Relaxed point defects in Ge3I4Br2 (Fdd2)

Each is one defect in a periodic cell, named by the atoms that it adds and removes. Nearby atoms may have rearranged, and its site needn't be the most stable one. Unless it was free, the lattice is the bulk crystal's, which may come from another functional.

Te in place of one I atom (Br12Ge18I23Te, charge -1), relaxed in r2SCAN+rVV10:
54
Lattice="-11.8914 0 0 -5.9457 -12.3568 0 -5.9457 0 12.5335" pbc="T T T"
Br -15.048 -12.32 0.041
I -8.916 -8.247 0.02
I -8.895 -4.089 0.015
Ge -17.838 -12.248 0.137
Ge -5.969 -8.417 0.069
Br -2.868 -0.039 0.086
Ge -15.126 -10.357 1.933
Ge -2.89 -1.994 1.915
Te -5.987 -10.286 2.095
I -11.779 -10.24 2.079
I -11.864 -2.069 2.11
I -5.976 -2.118 2.059
Br -12.03 -6.251 2.168
Ge -14.861 -6.196 2.163
Br -5.77 -6.123 2.18
Ge -11.939 -8.214 3.973
I -8.871 -8.283 4.148
Ge -5.867 -4.164 4.066
I -8.96 -4.048 4.147
Ge -11.878 -12.336 4.233
I -14.887 -8.271 4.204
I -14.83 -4.095 4.229
Br -9.065 -12.305 4.278
Br -8.784 -0.046 4.27
Ge -8.985 -10.345 6.117
Ge -8.898 -1.983 6.116
I -17.804 -10.214 6.215
I -11.893 -2.025 6.183
I -11.904 -10.289 6.322
I -5.904 -2.077 6.305
Ge -8.931 -6.158 6.36
Br -6.095 -6.197 6.364
Br -11.726 -6.129 6.376
Ge -17.889 -8.175 8.225
I -14.818 -8.314 8.304
Ge -11.847 -4.238 8.297
I -14.901 -4.059 8.278
Br -15.032 -12.326 8.434
I -8.938 -8.251 8.403
I -8.897 -4.117 8.436
Br -14.728 -0.042 8.41
Ge -11.881 -0.025 8.399
Ge -14.928 -10.338 10.32
I -5.967 -2.19 10.346
Ge -14.859 -1.984 10.274
I -11.861 -10.245 10.379
Br -12.055 -6.087 10.357
I -17.855 -10.254 10.487
Br -17.704 -6.156 10.517
Ge -14.761 -6.158 10.47
I -11.879 -2.044 10.494
Ge -17.762 -4.174 12.304
I -20.755 -8.296 12.506
I -8.948 -4.043 12.49

Te in place of one I atom (Br12Ge18I23Te, charge +1, atomic moments summing to 1.4 μB), relaxed in r2SCAN+rVV10:
54
Lattice="-11.8914 0 0 -5.9457 -12.3568 0 -5.9457 0 12.5335" pbc="T T T"
I -8.95 -8.253 0.015
I -2.949 -4.038 0
Ge -17.839 -12.353 0.09
Br -15.014 -12.3 0.092
Br -2.804 -0.05 0.094
Ge -14.931 -10.359 1.894
Ge -2.833 -1.981 1.949
I -11.863 -10.252 2.054
I -5.966 -10.206 2.1
Br -5.763 -6.099 2.149
I -5.948 -2.091 2.079
Ge -14.84 -6.172 2.178
Br -12.034 -6.244 2.2
I -11.852 -1.993 2.2
Ge -11.981 -8.221 4.002
Ge -5.849 -4.179 3.993
I -8.839 -8.331 4.138
I -8.951 -4.087 4.135
I -14.827 -4.1 4.227
Br -9.035 -12.279 4.337
I -14.87 -8.268 4.255
Br -8.731 -0.039 4.299
Ge -5.954 -0.032 4.281
Ge -8.888 -10.32 6.069
Ge -8.834 -2.039 6.099
Te -17.964 -10.374 6.28
Br -6.115 -6.315 6.328
Ge -8.913 -6.175 6.338
Br -11.746 -6.096 6.344
I -11.927 -2.065 6.289
I -5.922 -2.08 6.335
I -11.821 -10.304 6.367
Ge -17.965 -8.24 8.179
Ge -11.824 -4.244 8.217
Ge -17.879 -12.29 8.347
I -14.887 -8.345 8.296
I -14.911 -4.054 8.304
Br -15.17 -12.285 8.366
I -8.989 -8.309 8.363
I -8.892 -4.16 8.413
Br -14.709 -0.017 8.379
Ge -14.973 -10.323 10.315
Ge -14.801 -2.017 10.258
I -11.893 -10.24 10.398
Br -12.054 -6.206 10.443
I -17.839 -2.119 10.431
I -11.866 -1.988 10.417
I -17.896 -10.344 10.49
Ge -14.84 -6.167 10.488
Br -17.688 -6.086 10.599
Ge -11.944 -8.205 12.35
Ge -17.733 -4.191 12.385
I -20.772 -8.295 12.48
I -14.775 -4.069 12.512

Te in place of one I atom (Br12Ge18I23Te, charge +3), relaxed in r2SCAN+rVV10:
54
Lattice="-11.8914 0 0 -5.9457 -12.3568 0 -5.9457 0 12.5335" pbc="T T T"
Ge -11.833 -4.267 0.067
Br -8.784 -0.221 0.125
Ge -6.138 -12.296 0.221
Br -8.615 -12.179 0.272
Ge -14.828 -6.128 1.81
I -12.382 -10.155 1.895
Br -12.053 -6.124 1.877
Ge -14.673 -11.253 2.04
Br -5.858 -5.99 2.011
I -5.874 -2.102 2.074
Te -16.91 -9.98 2.242
Ge -2.874 -2.141 2.247
I -11.804 -2.05 2.2
Ge -5.895 -4.276 3.95
I -15.444 -8.38 4.017
Br -8.764 -0.158 4.03
I -9.118 -8.333 4.1
I -8.909 -4.128 4.117
I -14.797 -4.176 4.224
Ge -5.655 -0.124 4.337
Br -3.09 -0.099 4.363
Ge -11.897 -8.076 4.533
Br -6.183 -6.268 6.228
Br -11.844 -6.244 6.236
Ge -8.789 -6.222 6.194
I -11.922 -2.167 6.23
I -17.935 -10.273 6.263
I -12.046 -10.232 6.369
Ge -8.881 -2.194 6.363
I -5.914 -2.009 6.382
Ge -9.01 -10.459 6.519
Ge -17.938 -8.255 8.315
I -14.928 -8.258 8.28
I -14.938 -4.008 8.291
Ge -11.793 -0.004 8.337
Br -9.161 -0.013 8.285
Br -20.768 -12.299 8.422
I -9.015 -8.284 8.378
Ge -11.9 -4.051 8.353
I -8.842 -4.099 8.388
Ge -14.818 -2.13 10.28
I -17.871 -10.293 10.437
Ge -14.892 -10.185 10.379
I -11.855 -10.155 10.435
Br -12.041 -6.217 10.368
Ge -15.006 -6.209 10.509
Br -17.696 -6.002 10.451
I -11.849 -2.173 10.464
I -6.006 -1.682 10.634
I -20.768 -7.873 12.061
Ge -11.654 -7.993 12.211
I -15.024 -8.279 12.496
I -14.809 -4.098 12.531
I -8.934 -3.921 12.505

Te in place of one I atom (Br12Ge18I23Te, atomic moments summing to 0.7 μB), loosely relaxed in r2SCAN+rVV10:
54
Lattice="-11.8914 0 0 -5.9457 -12.3568 0 -5.9457 0 12.5335" pbc="T T T"
Br -15.12 -12.346 0.046
Ge -5.966 -8.353 0.023
I -8.907 -8.237 0.013
I -8.878 -4.083 0.02
Br -2.76 -0.026 0.073
Ge -17.84 -12.265 0.152
Ge -15.069 -10.334 1.93
I -5.968 -2.127 2.035
Ge -2.915 -2.029 1.966
Te -5.983 -10.298 2.053
I -11.779 -10.249 2.057
Ge -14.868 -6.197 2.122
Br -12.028 -6.231 2.144
I -11.866 -1.978 2.137
Br -5.779 -6.171 2.152
Ge -11.927 -8.22 3.951
I -8.878 -8.283 4.116
Ge -5.888 -4.157 4.063
I -8.96 -4.041 4.131
Ge -11.88 -12.348 4.227
I -14.905 -8.292 4.172
I -14.83 -4.099 4.216
Br -9.077 -12.309 4.271
Br -8.784 -0.045 4.251
Ge -9.001 -10.345 6.11
Ge -8.907 -1.975 6.102
I -17.798 -10.202 6.201
I -11.905 -2.039 6.184
I -11.912 -10.284 6.307
Ge -8.934 -6.15 6.346
Br -6.106 -6.195 6.338
I -5.906 -2.097 6.291
Br -11.739 -6.115 6.364
Ge -17.91 -8.182 8.177
I -14.815 -8.297 8.296
Ge -11.839 -4.237 8.268
I -14.919 -4.024 8.284
Br -15.035 -12.312 8.418
I -8.941 -8.257 8.398
I -8.905 -4.101 8.429
Br -14.719 -0.033 8.407
Ge -11.872 -0.015 8.376
Ge -14.963 -10.314 10.287
Ge -14.804 -1.976 10.254
I -11.826 -10.323 10.446
Br -12.06 -6.089 10.35
I -17.851 -10.236 10.472
Br -17.724 -6.053 10.528
Ge -14.741 -6.139 10.474
I -11.887 -2.03 10.491
I -6.004 -2.037 10.462
Ge -17.747 -4.203 12.333
I -20.739 -8.298 12.478
I -8.946 -4.042 12.491

Te in place of one I atom (Br12Ge18I23Te, charge +2, atomic moments summing to 0.7 μB), loosely relaxed in r2SCAN+rVV10:
54
Lattice="-11.8914 0 0 -5.9457 -12.3568 0 -5.9457 0 12.5335" pbc="T T T"
I -8.96 -8.258 0.022
Ge -17.837 -12.353 0.099
Br -15.01 -12.301 0.083
Br -2.793 -0.048 0.092
Ge -14.919 -10.373 1.889
I -11.85 -10.249 2.026
I -5.95 -2.103 2.044
Ge -2.822 -1.973 1.961
I -5.967 -10.201 2.1
Br -5.759 -6.088 2.13
Ge -14.83 -6.168 2.162
Br -12.034 -6.241 2.172
I -11.834 -2.02 2.196
Ge -11.985 -8.239 3.977
Ge -5.834 -4.167 3.956
I -8.787 -8.345 4.12
I -8.956 -4.078 4.131
I -14.839 -8.275 4.242
I -14.817 -4.093 4.222
Br -9.017 -12.267 4.35
Br -8.725 -0.051 4.287
Ge -5.955 -0.022 4.266
Ge -8.897 -10.285 6.029
Ge -8.81 -2.048 6.085
Br -6.115 -6.351 6.334
Ge -8.89 -6.175 6.338
Br -11.76 -6.061 6.347
I -5.918 -2.086 6.323
Te -17.944 -10.404 6.397
I -11.817 -10.276 6.358
I -11.986 -1.954 6.358
Ge -17.979 -8.203 8.218
Br -15.319 -12.276 8.334
I -14.886 -8.329 8.301
Ge -11.82 -4.329 8.252
I -14.912 -4.067 8.297
Ge -17.929 -12.301 8.364
I -9.011 -8.302 8.372
I -8.883 -4.173 8.415
Br -14.626 -0.002 8.424
Ge -14.861 -2.079 10.323
Ge -14.938 -10.269 10.38
I -11.887 -10.228 10.382
Br -12.041 -6.173 10.421
I -17.83 -2.131 10.418
I -11.848 -1.862 10.37
I -17.939 -10.4 10.47
Ge -14.857 -6.161 10.465
Br -17.685 -6.086 10.606
Ge -11.902 -8.228 12.38
Ge -17.744 -4.203 12.413
I -20.774 -8.297 12.461
I -14.752 -4.068 12.527
I -8.886 -4.026 12.524
